Relaxed crystal structures

Hf4Co2Cd2In3 (P2/m), relaxed in r2SCAN:
{"group": "P2/m", "cell": {"a": 7.421, "b": 3.215, "c": 9.122, "beta": 94.82}, "sites": [["Hf", "2m", 0.3023, 0, 0.564], ["Hf", "2m", 0.3159, 0, 0.1603], ["Co", "2n", 0.4228, 0.5, 0.3658], ["Cd", "2n", 0.3442, 0.5, 0.863], ["In", "1b", 0, 0.5, 0], ["In", "2n", 0.0361, 0.5, 0.3338]]}

HfCo2 (Fd-3m), relaxed in PBE:
{"group": "Fd-3m", "origin": 2, "cell": {"a": 6.886}, "sites": [["Hf", "8a", 0.125, 0.125, 0.125], ["Co", "16d", 0.5, 0.5, 0.5]]}

Hf5CoIn2 (I4/mcm), relaxed in r2SCAN:
{"group": "I4/mcm", "cell": {"a": 11.088, "c": 5.369}, "sites": [["Hf", "4b", 0, 0.5, 0.25], ["Hf", "16k", 0.0712, 0.1968, 0], ["Co", "4a", 0, 0, 0.25], ["In", "8h", 0.1653, 0.6653, 0]]}

Hf3Cd (Pm-3n), relaxed in r2SCAN:
{"group": "Pm-3n", "cell": {"a": 5.542}, "sites": [["Hf", "6c", 0.25, 0, 0.5], ["Cd", "2a", 0, 0, 0]]}

HfCo3 (P-4m2), relaxed in r2SCAN:
{"group": "P-4m2", "cell": {"a": 4.774, "c": 6.908}, "sites": [["Co", "1a", 0, 0, 0], ["Hf", "1c", 0.5, 0.5, 0.5], ["Hf", "2g", 0, 0.5, 0.2218], ["Co", "4j", 0.2468, 0, 0.3727], ["Co", "4k", 0.2498, 0.5, 0.8759]]}

Hf3In (Pm-3n), relaxed in r2SCAN:
{"group": "Pm-3n", "cell": {"a": 5.574}, "sites": [["Hf", "6c", 0.25, 0, 0.5], ["In", "2a", 0, 0, 0]]}

Hf4In3 (P6/mmm), relaxed in r2SCAN:
{"group": "P6/mmm", "cell": {"a": 5.621, "c": 5.504}, "sites": [["Hf", "2e", 0, 0, 0.2637], ["Hf", "2d", "1/3", "2/3", 0.5], ["In", "3f", 0.5, 0, 0]]}

Hf4CdIn2 (Cmmm), relaxed in r2SCAN:
{"group": "Cmmm", "cell": {"a": 5.624, "b": 9.637, "c": 5.502}, "sites": [["Hf", "4k", 0, 0, 0.2632], ["Hf", "4j", 0, 0.333, 0.5], ["Cd", "2b", 0.5, 0, 0], ["In", "4e", 0.25, 0.25, 0]]}

Hf4In3 (P6/mmm), relaxed in PBE:
{"group": "P6/mmm", "cell": {"a": 5.658, "c": 5.535}, "sites": [["Hf", "2e", 0, 0, 0.2634], ["Hf", "2d", "1/3", "2/3", 0.5], ["In", "3f", 0.5, 0, 0]]}
